Relaxed structures: amorphous Si oxynitride with 54% N

A learned potential made each cell by melting and quenching, and DFT then relaxed it at 0 K.

A cell of the glass, with its volume free (N34O29Si40), relaxed in r2SCAN+rVV10:
103
Lattice="10.6284 0 0 0 10.6284 0 0 0 10.6284" pbc="T T T"
O 3.392 7.045 0.039
N 3.095 1.404 0.236
N 3.007 4.267 0.348
O 8.093 9.259 0.496
Si 3.692 10.464 0.815
Si 3.573 5.747 1.027
N 9.212 6.488 1.014
Si 9.213 10.432 1.043
Si 3.382 2.758 1.237
Si 5.961 4.103 1.157
N 10.175 3.397 1.416
N 5.243 5.628 1.38
O 4.95 2.897 1.563
Si 8.9 4.793 1.597
N 2.566 9.651 1.648
N 10.338 9.28 1.726
O 5.053 0.014 1.768
N 7.326 4.137 2.119
O 0.893 7.217 2.055
Si 9.812 7.683 2.102
N 9.163 0.955 2.376
Si 1.354 8.96 2.386
O 5.248 8.148 2.59
Si 10.087 2.321 2.665
O 2.71 2.364 2.689
N 3.258 6.157 2.713
Si 4.999 6.558 2.829
Si 5.635 9.667 2.923
O 7.27 9.867 3.081
Si 1.788 6.646 3.4
N 8.922 5.166 3.507
Si 8.138 0.49 3.629
Si 7.276 4.845 3.69
O 7.252 1.789 3.904
N 9.407 7.782 3.871
N 1.744 8.25 4.036
O 4.859 2.822 4.103
N 6.022 6.041 4.06
Si 3.314 2.411 4.228
N 0.056 2.572 4.212
N 0.74 5.567 4.224
O 5.169 10.057 4.422
Si 9.732 6.198 4.55
N 9.233 0.077 4.886
Si 6.256 2.598 4.881
O 2.5 3.64 4.868
Si 0.944 4.012 4.937
N 6.86 4.099 5.232
Si 9.33 8.985 5.199
N 3.319 1.093 5.333
Si 10.095 1.485 5.498
Si 4.871 0.364 5.691
Si 5.876 5.469 5.697
Si 1.548 8.328 5.749
O 4.02 7.49 5.918
O 0.078 8.916 6.02
O 5.944 1.533 6.061
O 8.995 2.565 6.094
N 9.489 6.271 6.304
O 4.422 5.174 6.379
N 8.176 8.649 6.469
N 0.791 1.441 6.642
N 0.624 4.231 6.627
N 1.695 6.8 6.627
N 2.461 9.479 6.597
Si 2.326 0.581 6.661
O 6.733 6.338 6.777
Si 3.961 8.747 6.929
Si 3.338 6.275 7.025
N 5.038 10.016 7.103
Si 0.32 5.856 7.191
Si 8.149 7.033 7.161
Si 8.454 2.354 7.609
Si 0.63 2.921 7.698
N 8.619 0.704 7.779
Si 8.281 9.704 7.806
O 7.089 3.134 7.939
N 3.183 0.92 8.123
O 4.083 7.681 8.248
O 2.854 5.457 8.392
Si 4.639 0.17 8.625
N 9.824 2.733 8.638
O 4.426 3.484 8.626
O 10.561 5.854 8.801
O 6.998 9.381 8.75
O 9.632 9.468 8.794
Si 9.9 0.474 8.998
Si 5.869 2.883 8.992
N 1.77 3.002 8.955
N 8.246 7.075 8.972
O 5.716 1.273 9.146
Si 3.038 4.103 9.22
O 0.886 0.476 9.282
Si 2.206 1.403 9.41
Si 9.257 5.98 9.865
Si 4.413 8.026 9.875
Si 7.393 8.324 9.918
N 4.209 9.718 9.933
O 6.328 3.705 10.273
O 5.945 7.697 10.327
Si 9.554 2.899 10.41
N 8.8 4.434 10.415
N 9.326 1.093 10.506

A cell of the glass, with its volume free (N34O29Si40), relaxed in r2SCAN+rVV10:
103
Lattice="10.6391 0 0 0 10.6391 0 0 0 10.6391" pbc="T T T"
O 3.526 1.624 0.136
N 8.886 1.589 0.163
Si 0.36 7.232 0.283
O 7.614 3.995 0.485
Si 6.401 5.104 0.493
Si 2.709 5.712 0.474
Si 5.025 1.587 0.714
Si 6.705 8.208 0.701
Si 2.256 0.883 0.811
Si 8.386 0.13 0.914
O 0.17 3.341 1.069
N 2.897 4.159 1.128
N 9.823 9.819 1.111
O 2.761 10.007 1.148
N 5.119 8.209 1.327
O 5.301 2.832 1.676
N 5.179 0.3 1.829
O 2.929 6.72 1.776
Si 4.183 9.599 1.845
O 7.829 8.224 1.92
Si 1.509 3.452 1.98
N 5.555 5.243 2.014
N 0.088 7.27 2.002
Si 9.453 8.479 2.136
N 1.727 1.701 2.233
Si 4.269 3.975 2.159
O 7.713 0.642 2.304
Si 4.232 7.338 2.601
Si 6.317 0.388 3.115
N 1.203 4.669 3.238
Si 0.717 6.27 3.233
N 3.833 8.839 3.318
Si 1.504 0.655 3.639
N 3.55 3.478 3.615
Si 6.043 5.68 3.657
O 7.198 6.8 3.798
N 9.252 8.723 3.811
O 6.536 9.586 3.812
O 4.625 6.449 3.923
O 10.563 0.928 4.047
O 3.11 0.843 4.09
N 5.831 1.652 4.207
Si 7.576 8.379 4.17
N 1.436 9.649 4.224
O 8.607 2.608 4.423
Si 4.092 2.092 4.552
Si 2.126 3.868 4.69
N 6.339 4.404 4.739
N 0.692 7.062 4.705
Si 7.005 2.797 4.796
Si 0.035 8.765 4.763
Si 3.034 9.163 4.773
Si 10.035 2.055 5.08
O 0.761 2.959 5.052
O 2.977 7.756 5.616
O 7.301 8.34 5.785
N 3.321 2.677 5.933
N 2.373 5.061 5.899
Si 1.866 6.668 5.958
O 3.73 10.039 5.972
O 10.145 9.359 6.185
O 9.326 6.829 6.387
N 6.999 2.836 6.505
Si 6.334 4.495 6.514
N 9.646 1.36 6.661
Si 7.832 7.278 6.844
Si 3.34 4.008 6.912
O 7.113 5.831 6.987
O 10.366 4.459 7.085
N 4.867 4.728 7.343
Si 10.498 10.499 7.313
Si 8.094 1.836 7.401
Si 10.274 6.079 7.454
N 1.106 6.997 7.518
Si 3.296 10.061 7.546
N 1.506 10.07 7.696
N 7.297 0.371 7.98
O 3.296 8.536 8.261
N 4.316 0.401 8.396
N 7.876 8.011 8.382
Si 1.675 8.413 8.403
O 2.935 3.991 8.532
Si 9.64 3.992 8.503
Si 5.81 0.764 8.726
N 8.238 3.035 8.651
N 9.705 10.115 8.83
N 9.329 5.647 8.866
Si 8.034 9.669 8.865
Si 4.284 4.855 8.964
O 0.093 3.088 9.257
Si 8.334 6.819 9.568
O 3.659 6.101 9.857
O 5.437 4.403 10.002
N 1.046 8.519 10.023
N 6.175 1.726 10.092
Si 7.661 2.633 10.206
Si 0.096 9.965 10.237
N 0.905 0.828 10.437
N 7.354 9.661 10.495
Si 10.497 2.186 10.586
O 1.165 5.875 10.629
N 6.968 6.628 10.586
O 9.426 7.445 10.587

A cell of the glass, with its volume free (N34O29Si40), relaxed in r2SCAN+rVV10:
103
Lattice="10.5587 0 0 0 10.5587 0 0 0 10.5587" pbc="T T T"
O 4.6 0.479 0.278
N 0.717 7.301 0.361
O 9.793 2.905 0.497
N 7.568 4.522 0.505
O 9.153 8.319 0.703
N 3.121 8.587 0.702
Si 7.494 8.832 0.737
N 4.804 3.135 0.855
Si 4.077 4.783 0.963
Si 6.92 6.025 1.016
O 5.372 5.682 1.29
Si 8.726 3.675 1.45
Si 4.548 1.374 1.669
Si 10.523 8.088 1.682
N 0.714 9.639 1.741
O 8.945 0.567 1.948
Si 2.416 9.406 2.077
O 3.002 4.988 2.159
N 3.086 0.42 2.296
N 7.127 9.035 2.286
O 7.759 2.757 2.369
Si 10.417 0.29 2.58
N 5.902 0.84 2.666
Si 7.584 1.209 2.69
N 9.673 4.383 2.705
N 7.499 6.189 2.675
N 0.716 1.803 2.803
O 3.369 2.652 3.028
N 10.197 7.355 3.208
Si 9.129 5.926 3.34
O 4.567 9.161 3.348
Si 6.091 9.725 3.336
Si 2.311 1.434 3.396
Si 2.863 4.139 3.487
O 4.649 6.648 3.486
N 2.192 8.402 3.548
Si 0.006 3.182 3.671
Si 6.119 5.937 3.76
O 5.93 4.3 3.965
Si 3.775 7.93 4.027
N 1.296 4.175 4.163
N 10.333 10.072 4.169
O 7.953 0.933 4.257
Si 0.567 8.488 4.344
O 8.967 5.565 4.929
N 3.575 4.419 5.005
N 6.535 9.339 5.021
Si 9.312 0.62 5.069
N 2.367 1.284 5.146
N 10.115 2.166 5.133
Si 5.09 3.737 5.249
N 6.471 6.556 5.332
O 4.932 2.115 5.449
O 4.113 7.943 5.638
Si 2.005 4.583 5.674
Si 5.721 8.017 5.819
O 0.807 8.193 5.939
Si 8.03 6.341 5.994
Si 3.785 1.231 6.139
Si 0.959 1.858 6.058
O 8.666 7.836 6.095
O 2.054 6.082 6.207
Si 7.779 9.201 6.227
N 8.884 10.428 6.538
O 5.747 4.171 6.617
N 1.377 3.417 6.732
O 4.331 10.405 6.741
Si 1.18 7.11 7.143
N 0.816 0.622 7.301
O 10.458 6.121 7.421
N 6.471 8.582 7.361
N 7.844 5.531 7.5
O 3.178 1.833 7.72
Si 6.249 4.977 7.884
Si 5.533 10.104 7.858
Si 9.92 10.419 7.942
N 6.505 0.81 8.113
Si 2.249 3.27 8.144
O 3.298 4.455 8.155
Si 9.329 5.405 8.34
N 5.208 6.323 8.302
N 2.289 7.182 8.543
Si 1.91 0.927 8.557
N 10.193 8.906 8.62
O 9.713 3.883 8.677
Si 3.558 5.976 8.696
N 9.288 1.12 9.016
Si 5.938 7.743 8.984
O 6.028 3.929 9.081
N 4.868 9.067 9.105
N 1.347 2.393 9.315
Si 7.569 0.842 9.374
O 2.527 10.324 9.395
Si 10.131 2.542 9.519
O 9.252 6.384 9.614
Si 10.006 7.811 9.813
Si 3.835 9.753 10.228
O 7.539 9.966 10.166
N 3.266 5.798 10.366
Si 2.311 7.261 10.38
O 7.143 1.96 10.493
N 6.814 7.426 10.467
Si 6.335 3.352 10.554

A cell of the glass, with its volume free (N34O29Si40), relaxed in r2SCAN+rVV10:
103
Lattice="10.6497 0 0 0 10.6497 0 0 0 10.6497" pbc="T T T"
O 2.342 2.577 0
N 10.648 6.688 0.117
Si 3.078 4.038 0.209
Si 9.472 7.935 0.186
Si 2.423 9.553 0.283
Si 0.255 4.958 0.434
Si 5.381 0.087 0.637
N 1.951 5.268 0.682
N 3.83 10.114 1.119
Si 5.641 2.892 1.488
O 10.014 4.124 1.467
N 4.091 3.754 1.572
N 6.72 7.006 1.624
N 7.218 3.763 1.671
N 1.462 9.568 1.735
Si 10.39 9.615 1.788
N 5.606 1.22 1.937
N 9.292 8.276 1.859
O 6.951 9.649 2.178
Si 7.721 8.206 2.435
Si 8.719 4.205 2.465
Si 2.846 10.096 2.636
N 3.891 6.129 2.83
Si 5.598 6.447 2.813
Si 3.397 4.485 2.996
Si 6.435 0.273 3.088
O 9.988 10.532 3.081
N 9.335 5.692 3.301
O 2.802 0.867 3.461
O 7.708 1.122 3.462
O 1.268 7.063 3.468
O 5.408 7.842 3.563
O 8.975 3.256 3.747
N 1.796 4.505 3.742
O 6.621 5.474 3.722
Si 0.404 5.702 3.843
Si 2.89 7.255 3.796
N 3.195 8.963 3.865
O 4.417 3.69 4.047
N 7.796 7.855 4.19
Si 8.035 6.13 4.357
N 5.791 10.185 4.472
Si 8.162 2.168 4.582
Si 10.062 0.018 4.712
Si 6.32 8.541 4.719
Si 2.272 0.936 5.032
O 0.952 0.045 5.094
Si 4.275 9.588 5.114
Si 5.365 3.736 5.338
O 3.154 6.727 5.324
O 9.314 1.314 5.356
N 6.82 2.714 5.487
Si 1.603 4.185 5.466
N 0.306 5.346 5.547
O 9.527 9.368 5.518
N 1.985 2.481 5.648
N 8.184 5.452 5.918
N 3.427 0.083 6.021
N 5.194 8.324 6.006
N 5.418 5.325 6.059
Si 4.476 6.777 6.293
O 4.603 2.823 6.47
Si 9.721 5.61 6.711
Si 3.06 2.833 6.948
N 2.531 4.44 6.947
Si 6.845 5.189 6.986
Si 9.426 8.993 7.076
Si 6.678 2.173 7.199
N 9.475 7.263 7.43
Si 4.057 0.322 7.62
N 5.687 0.779 7.572
O 9.792 4.235 7.626
O 6.75 3.755 7.791
N 7.861 9.239 7.837
O 7.937 1.31 7.913
O 6.847 6.515 7.924
N 3.903 6.815 7.89
O 10.523 9.874 7.913
N 3.029 1.662 8.177
Si 2.912 5.465 8.222
Si 7.993 7.584 8.32
Si 6.972 0.01 8.49
O 3.992 9.565 8.479
O 1.575 6.165 8.771
O 0.177 1.674 9.036
Si 9.819 3.313 8.997
Si 4.042 8.038 9.077
Si 1.923 1.615 9.449
O 3.617 4.539 9.393
Si 0.104 10.516 9.367
N 1.728 0.002 9.844
O 0.389 4.038 9.76
N 8.504 3.217 9.877
N 8.077 7.479 10.004
O 5.341 7.683 9.985
N 6.357 10.467 10.042
O 6.502 5.285 10.203
N 2.685 8.03 10.208
Si 1.648 6.699 10.315
O 5.801 2.837 10.498
Si 7.156 3.807 10.512
Si 6.602 6.839 10.597
N 10.023 9.638 10.635

A cell of the glass, with its volume free (N34O29Si40), relaxed in r2SCAN+rVV10:
103
Lattice="10.5459 0 0 0 10.5459 0 0 0 10.5459" pbc="T T T"
O 4.778 5.415 0.023
Si 1.388 9.671 0.152
O 10.404 4.239 0.321
Si 6.846 8.104 0.279
Si 9.08 10.147 0.445
N 7.944 6.806 0.477
O 8.28 1.129 0.552
Si 3.686 1.208 0.58
Si 4.976 3.9 0.645
N 6.555 3.025 0.746
N 4.927 10.498 0.737
O 3.213 7.184 0.897
N 1.227 8.922 1.743
Si 10.513 3.955 1.868
N 6.385 8.194 1.94
O 3.317 1.539 2.095
N 9.567 10.389 2.102
O 1.455 3.381 2.171
Si 7.451 6.771 2.156
Si 2.573 7.903 2.172
Si 5.216 9.488 2.181
Si 8.731 1.327 2.257
N 9.074 2.996 2.297
Si 7.381 3.596 2.288
N 4.305 3.98 2.283
N 6.749 5.233 2.348
Si 2.948 3.005 2.688
O 10.358 5.299 2.744
N 3.692 8.988 2.759
Si 0.384 9.762 3.017
O 7.467 1.246 3.238
O 1.129 0.626 3.342
Si 5.46 4.655 3.394
N 8.598 7.111 3.438
O 2.391 6.888 3.453
N 5.404 10.319 3.699
N 6.566 3.433 3.992
Si 9.617 5.825 4.077
O 2.765 2.629 4.262
O 4.681 5.743 4.253
Si 3.995 9.57 4.327
Si 6.734 0.392 4.467
O 0.267 8.964 4.471
O 7.882 9.791 4.498
Si 2.003 1.212 4.571
Si 7.948 8.171 4.629
O 8.87 4.545 4.746
Si 3.443 6.711 4.7
O 6.494 7.555 4.889
O 3.059 0.102 5.067
Si 7.7 3.553 5.319
N 0.163 6.385 5.274
N 4.067 8.212 5.364
O 0.932 1.435 5.72
O 8.446 2.135 5.916
Si 10.474 7.992 5.864
O 6.124 0.885 5.993
N 2.737 5.93 6.018
N 8.797 8.049 6.071
Si 5.549 7.863 6.178
O 0.968 3.862 6.275
Si 1.145 5.445 6.282
N 7.134 4.205 6.764
Si 1.119 2.412 6.989
N 5.28 6.449 7.018
N 6.383 9.098 7.088
Si 5.747 0.134 7.437
Si 8.854 1.548 7.442
Si 3.704 5.91 7.426
Si 8.064 8.812 7.403
N 0.491 8.274 7.495
Si 5.901 5.004 7.641
N 8.99 10.337 7.632
O 1.304 0.076 7.837
O 10.3 2.195 7.838
O 0.983 5.846 7.843
N 2.58 2.169 7.882
N 4.295 4.366 7.945
Si 0.002 9.774 8.232
N 4.176 10.345 8.239
Si 8.043 4.107 8.293
Si 2.667 0.575 8.531
O 8.173 7.7 8.611
N 7.976 2.444 8.68
N 3.147 6.788 8.74
Si 1.465 7.318 8.735
N 9.34 5.08 8.799
Si 3.206 3.41 8.886
N 6.889 5.175 9.012
N 6.351 0.533 9.074
O 1.844 4.17 9.383
Si 8.187 6.24 9.413
Si 0.409 5.034 9.509
O 1.975 8.677 9.596
Si 5.145 9.893 9.678
N 5.394 8.156 9.904
Si 7.107 1.827 10.012
O 0.637 6.597 10.001
N 10.373 9.929 9.979
Si 4.135 6.883 10.139
N 2.382 0.512 10.284
N 4.046 2.727 10.277
O 7.76 9.396 10.536

A cell of the glass, with its volume free (N34O29Si40), relaxed in r2SCAN+rVV10:
103
Lattice="10.4853 0 0 0 10.4853 0 0 0 10.4853" pbc="T T T"
Si 5.418 4.267 0.006
N 7.129 4.613 -0.001
N 7.662 7.078 0.134
Si 1.116 7.739 0.219
N 10.386 2.468 0.53
N 5.054 5.924 0.509
Si 4.051 7.297 0.616
O 6.371 10.43 0.572
O 2.658 1.779 0.723
Si 8.674 8.335 0.711
O 2.437 7.071 0.844
Si 2.02 0.25 1.067
Si 6.709 5.952 1.081
O 0.148 4.978 1.215
N 10.21 7.695 1.226
N 4.992 3.381 1.408
Si 3.408 2.81 1.781
O 3.164 9.891 1.783
Si 10.401 1.876 2.137
O 0.991 0.673 2.243
O 4.445 7.8 2.158
N 8.215 8.714 2.323
N 2.565 4.191 2.437
O 9.069 1.063 2.474
O 7.147 2.576 2.62
Si 0.885 4.55 2.607
N 6.795 5.367 2.705
Si 6.041 3.719 2.761
Si 9.7 7.909 2.866
Si 4.042 9.188 2.927
O 5.46 9.957 2.947
O 3.648 1.837 3.066
N 0.107 3.173 3.301
Si 6.929 9.362 3.283
Si 8.021 1.628 3.552
O 0.422 8.639 3.704
N 1.172 5.625 3.939
N 9.152 6.605 3.907
Si 7.421 6.38 3.972
Si 2.738 4.897 4.057
N 6.646 7.95 4.197
N 7.442 0.217 4.252
N 5.334 3.461 4.332
O 3.339 9.203 4.433
Si 3.919 2.415 4.54
O 4.047 5.784 4.453
O 8.647 2.488 4.778
Si 10.099 3.18 5.003
Si 10.392 6.067 5.042
N 2.775 3.543 5.149
Si 5.247 4.916 5.247
Si 0.312 8.856 5.32
O 3.751 1.09 5.428
N 6.648 5.9 5.446
O 9.194 9.072 5.503
Si 8.069 10.17 5.71
Si 6.111 7.596 5.762
Si 3.043 10.15 5.803
N 9.85 4.683 5.891
N 1.184 10.199 5.992
N 0.458 7.301 6.108
N 0.578 2.407 6.264
O 6.691 9.342 6.296
Si 2.084 3.258 6.69
N 8.715 0.806 6.777
O 4.751 4.608 6.764
Si 0.085 0.892 6.904
N 4.896 7.403 6.89
N 4.075 9.796 7.175
N 5.902 1.558 7.329
O 7.953 3.463 7.301
Si 5.682 10.296 7.319
O 1.808 4.696 7.433
Si 9.245 4.449 7.532
Si 7.592 1.921 7.628
O 3.084 2.364 7.649
O 2.264 8.31 7.625
Si 4.89 5.901 7.738
Si 0.795 7.663 7.758
Si 3.812 8.187 8.098
O 8.788 5.863 8.229
O 10.262 8.855 8.176
Si 4.526 2.105 8.386
O 6.329 5.933 8.398
N 0.167 0.952 8.639
N 3.591 6.308 8.7
Si 2.141 5.497 8.85
N 6.418 9.82 8.752
N 10.016 3.726 8.917
O 4.872 3.5 9.172
N 0.923 6.722 9.193
N 8.02 1.654 9.302
Si 7.598 5.855 9.353
Si 10.448 9.927 9.396
O 4.382 0.904 9.499
Si 9.677 2.125 9.489
Si 7.518 0.096 9.833
N 4.266 8.565 9.852
Si 5.179 10.011 9.95
O 1.97 4.335 9.996
N 8.93 9.727 10.227
Si 0.409 4.012 10.394
N 1.288 9.544 10.421
